Relaxed structures: P63/mcm Zr5Al3C(0001) on P63/mmc Re(0001)

1 cell of Zr5Al3C(0001) on 9 of Re(0001), with [2-1-10] along [11-20]; the film is strained by −0.5% and −0.5% in the plane and +0.8% along its normal. The learned potential PET-MAD placed the film on the substrate, for up to three pairs of terminations. DFT then relaxed up to 6 Å on each side of the interface, with the rest of the substrate held and the rest of the film rigid, and the same atoms of each slab alone.

The interface (15 Al, 5 C, 54 Re and 25 Zr atoms), relaxed in r2SCAN+rVV10:
99
Lattice="8.253 0 0 -4.1265 7.1473 0 0 0 40.32" pbc="T T F"
Re 0 1.589 7.287
Re 2.751 1.589 7.287
Re 5.502 1.589 7.287
Re -1.376 3.972 7.287
Re 1.375 3.972 7.287
Re 4.126 3.972 7.287
Re -2.751 6.354 7.287
Re 0 6.354 7.287
Re 2.751 6.354 7.287
Re 1.375 0.795 9.405
Re 4.127 0.795 9.405
Re 6.877 0.795 9.405
Re 0 3.177 9.405
Re 2.751 3.177 9.405
Re 5.502 3.177 9.405
Re -1.375 5.56 9.405
Re 1.375 5.56 9.405
Re 4.127 5.56 9.405
Re 0 1.588 11.667
Re 2.751 1.588 11.667
Re 5.502 1.588 11.667
Re -1.375 3.971 11.667
Re 1.375 3.971 11.667
Re 4.126 3.971 11.667
Re -2.751 6.353 11.667
Re 0 6.353 11.667
Re 2.751 6.353 11.667
Re 1.375 0.787 13.842
Re 4.13 0.79 13.841
Re 6.88 0.794 13.839
Re 0.006 3.175 13.832
Re 2.753 3.177 13.837
Re 5.502 3.178 13.839
Re -1.368 5.56 13.845
Re 1.375 5.562 13.834
Re 4.127 5.557 13.837
Re -0.038 1.585 16.133
Re 2.757 1.594 16.076
Re 5.473 1.571 16.135
Re -1.377 3.967 16.074
Re 1.404 3.952 16.145
Re 4.147 4.001 16.141
Re 0.02 6.325 16.143
Re -2.754 6.39 16.133
Re 2.746 6.344 16.152
Re 1.374 0.925 18.228
Re 5.573 3.038 18.249
Re 0.07 3.336 18.243
Re -1.528 5.523 18.235
Re 4.019 0.732 18.257
Re 6.903 0.752 18.321
Re 2.849 3.135 18.256
Re 4.088 5.552 18.331
Re 1.404 5.631 18.366
Al 5.272 1.122 20.445
Al 1.849 3.997 20.429
Al -2.985 6.757 20.395
Zr -0.46 2.291 20.663
Zr 4.973 4 20.672
Zr -0.385 5.603 20.673
Zr 2.723 1.605 21.503
Zr 2.805 6.338 21.543
C -1.368 3.966 21.877
Al 0.314 1.054 23.226
Al 3.523 3.96 23.243
Al 0.335 6.891 23.18
Zr 5.957 2.345 23.322
Zr 0.518 3.964 23.302
Zr -2.294 5.591 23.312
Zr 2.784 1.558 24.619
Zr 2.75 6.361 24.638
C -1.356 3.973 24.673
Al 5.223 1.089 26.084
Zr -0.439 2.362 26.082
Al 1.97 3.955 26.084
Zr 5.041 3.972 26.086
Zr -0.426 5.561 26.088
Al -3.014 6.85 26.087
Zr 2.769 1.583 27.506
C -1.359 3.964 27.501
Zr 2.767 6.348 27.495
Al 0.307 1.08 28.875
Zr 5.964 2.349 28.892
Zr 0.509 3.964 28.893
Al 3.569 3.968 28.876
Zr -2.289 5.579 28.892
Al 0.304 6.847 28.875
Zr 2.773 1.589 30.317
Zr 2.761 6.347 30.315
C -1.357 3.961 30.47
Zr -0.328 2.181 31.597
Zr 4.841 3.968 31.601
Zr -0.33 5.744 31.597
Al 5.232 1.091 31.685
Al 1.961 3.967 31.685
Al -3.017 6.838 31.653
C -1.357 3.962 32.009
Zr 2.753 1.576 33.056
Zr 2.783 6.359 33.057

The strained slab of P63/mcm Zr5Al3C(0001) alone (15 Al, 5 C and 25 Zr atoms), relaxed in r2SCAN+rVV10:
45
Lattice="8.253 0 0 -4.1265 7.1473 0 0 0 25.6" pbc="T T F"
Al 5.216 1.091 6.506
Al 1.934 3.956 6.479
Al -3.047 6.834 6.489
Zr -0.435 2.327 6.667
Zr 4.981 3.965 6.669
Zr -0.423 5.623 6.669
Zr 2.738 1.577 7.717
Zr 2.742 6.33 7.718
C -1.379 3.967 7.788
Al 0.285 1.065 9.228
Al 3.53 3.959 9.234
Al 0.295 6.864 9.23
Zr 5.938 2.347 9.339
Zr 0.494 3.968 9.332
Zr -2.311 5.589 9.334
Zr 2.745 1.578 10.681
C -1.376 3.971 10.673
Zr 2.746 6.347 10.688
Al 5.2 1.083 12.126
Zr -0.462 2.356 12.124
Al 1.946 3.95 12.126
Zr 5.018 3.966 12.128
Zr -0.449 5.555 12.13
Al -3.037 6.844 12.129
Zr 2.746 1.577 13.548
C -1.383 3.959 13.543
Zr 2.743 6.342 13.538
Al 0.283 1.074 14.918
Zr 5.94 2.344 14.934
Zr 0.485 3.958 14.935
Al 3.545 3.963 14.918
Zr -2.312 5.574 14.934
Al 0.281 6.841 14.918
Zr 2.749 1.583 16.359
Zr 2.738 6.341 16.357
C -1.38 3.955 16.513
Zr -0.351 2.175 17.639
Zr 4.817 3.962 17.643
Zr -0.354 5.739 17.639
Al 5.209 1.085 17.727
Al 1.938 3.962 17.727
Al -3.04 6.832 17.695
C -1.381 3.956 18.052
Zr 2.73 1.571 19.098
Zr 2.76 6.353 19.1

The interface (15 Al, 5 C, 54 Re and 25 Zr atoms), relaxed in r2SCAN+rVV10:
99
Lattice="8.253 0 0 -4.1265 7.1473 0 0 0 40.32" pbc="T T F"
Re 0 1.589 7.441
Re 2.751 1.589 7.441
Re 5.502 1.589 7.441
Re -1.376 3.972 7.441
Re 1.375 3.972 7.441
Re 4.126 3.972 7.441
Re -2.751 6.354 7.441
Re 0 6.354 7.441
Re 2.751 6.354 7.441
Re 1.375 0.795 9.559
Re 4.127 0.795 9.559
Re 6.877 0.795 9.559
Re 0 3.177 9.559
Re 2.751 3.177 9.559
Re 5.502 3.177 9.559
Re -1.375 5.56 9.559
Re 1.375 5.56 9.559
Re 4.127 5.56 9.559
Re 0 1.588 11.821
Re 2.751 1.588 11.821
Re 5.502 1.588 11.821
Re -1.375 3.971 11.821
Re 1.375 3.971 11.821
Re 4.126 3.971 11.821
Re -2.751 6.353 11.821
Re 0 6.353 11.821
Re 2.751 6.353 11.821
Re 1.374 0.786 13.971
Re 4.128 0.786 14.001
Re 6.881 0.8 14.016
Re 0.008 3.171 14.024
Re 2.749 3.171 14.011
Re 5.508 3.172 13.989
Re -1.385 5.568 14.007
Re 1.389 5.561 14.008
Re 4.149 5.575 14.002
Re 2.681 1.539 16.229
Re -1.367 4.006 16.241
Re 4.126 4.005 16.191
Re 0.027 6.351 16.245
Re 0.011 1.596 16.301
Re 5.51 1.581 16.31
Re 1.373 3.996 16.299
Re 2.783 6.373 16.261
Re -2.742 6.351 16.425
Re 2.872 3.051 18.247
Re 5.558 3.279 18.316
Re 4.059 0.681 18.379
Re 6.911 0.786 18.412
Re -0.05 3.212 18.413
Re 1.442 5.591 18.411
Re 4.097 5.509 18.536
Re -1.359 5.586 18.64
Re 1.272 0.852 18.8
C -2.819 6.233 19.971
Zr 5.188 1.829 20.41
Zr 1.792 3.742 20.388
Al -0.3 1.993 20.999
Al 0.524 6.231 20.967
Zr 3.609 6.332 21.442
Zr 2.319 0.679 21.489
Zr -1.934 4.653 21.48
Al 3.762 3.351 22.254
Zr 5.696 1.4 22.913
Zr 1.1 4.034 22.922
C -2.813 6.282 22.903
Zr 0.405 0.76 24.318
Zr -0.953 6.294 24.328
Al 3.006 2.038 24.375
Al -1.156 3.451 24.466
Zr 4.56 4.76 24.477
Al 2.165 6.302 24.469
Zr 5.474 1.563 25.798
Zr 1.347 3.944 25.788
C -2.781 6.327 25.794
Zr 2.28 0.775 27.213
Al -0.308 2.065 27.212
Al 3.802 3.451 27.209
Zr -1.859 4.724 27.206
Al 0.549 6.318 27.208
Zr 3.621 6.334 27.21
Zr 5.475 1.563 28.635
Zr 1.347 3.944 28.646
C -2.777 6.327 28.638
Zr 0.426 0.783 30.008
Zr 4.551 4.726 30.006
Zr -0.927 6.326 30.01
Al 3.039 2.103 30.151
Al -1.093 3.401 30.153
Al 2.102 6.33 30.152
C -2.778 6.328 31.531
Zr 5.475 1.56 31.663
Zr 1.35 3.944 31.655
Zr 2.301 0.826 32.694
Zr -1.828 4.689 32.694
Zr 3.577 6.331 32.695
Al -0.297 2.031 32.834
Al 3.83 3.479 32.829
Al 0.514 6.324 32.838

The strained slab of P63/mcm Zr5Al3C(0001) alone (15 Al, 5 C and 25 Zr atoms), relaxed in r2SCAN+rVV10:
45
Lattice="8.253 0 0 -4.1265 7.1473 0 0 0 25.92" pbc="T T F"
Zr 5.462 1.833 6.635
Zr 1.301 4.171 6.638
C -2.804 6.598 7.741
Al 3.79 3.712 7.912
Al 0.502 6.572 7.914
Al -0.356 2.309 8.024
Zr 2.351 1.23 8.176
Zr -1.8 4.803 8.157
Zr 3.396 6.569 8.177
C -2.808 6.584 9.279
Zr 5.419 1.783 9.359
Zr 1.329 4.211 9.357
Zr 0.384 1.025 10.841
Al -1.153 3.675 10.826
Zr 4.508 4.947 10.83
Zr -0.954 6.559 10.828
Al 2.972 2.29 10.872
Al 2.128 6.561 10.87
Zr 5.441 1.796 12.222
Zr 1.313 4.177 12.212
C -2.814 6.56 12.218
Zr 2.246 1.008 13.637
Al -0.342 2.298 13.636
Al 3.769 3.684 13.633
Zr -1.893 4.957 13.63
Al 0.515 6.55 13.632
Zr 3.587 6.567 13.634
Zr 5.442 1.795 15.059
Zr 1.313 4.177 15.07
C -2.811 6.56 15.062
Zr 0.392 1.016 16.431
Zr 4.517 4.959 16.43
Zr -0.96 6.559 16.434
Al 3.005 2.336 16.575
Al -1.126 3.634 16.577
Al 2.068 6.563 16.576
C -2.811 6.56 17.955
Zr 5.441 1.793 18.087
Zr 1.317 4.177 18.079
Zr 2.267 1.059 19.118
Zr -1.861 4.921 19.118
Zr 3.543 6.564 19.119
Al -0.331 2.263 19.258
Al 3.796 3.712 19.253
Al 0.481 6.557 19.262
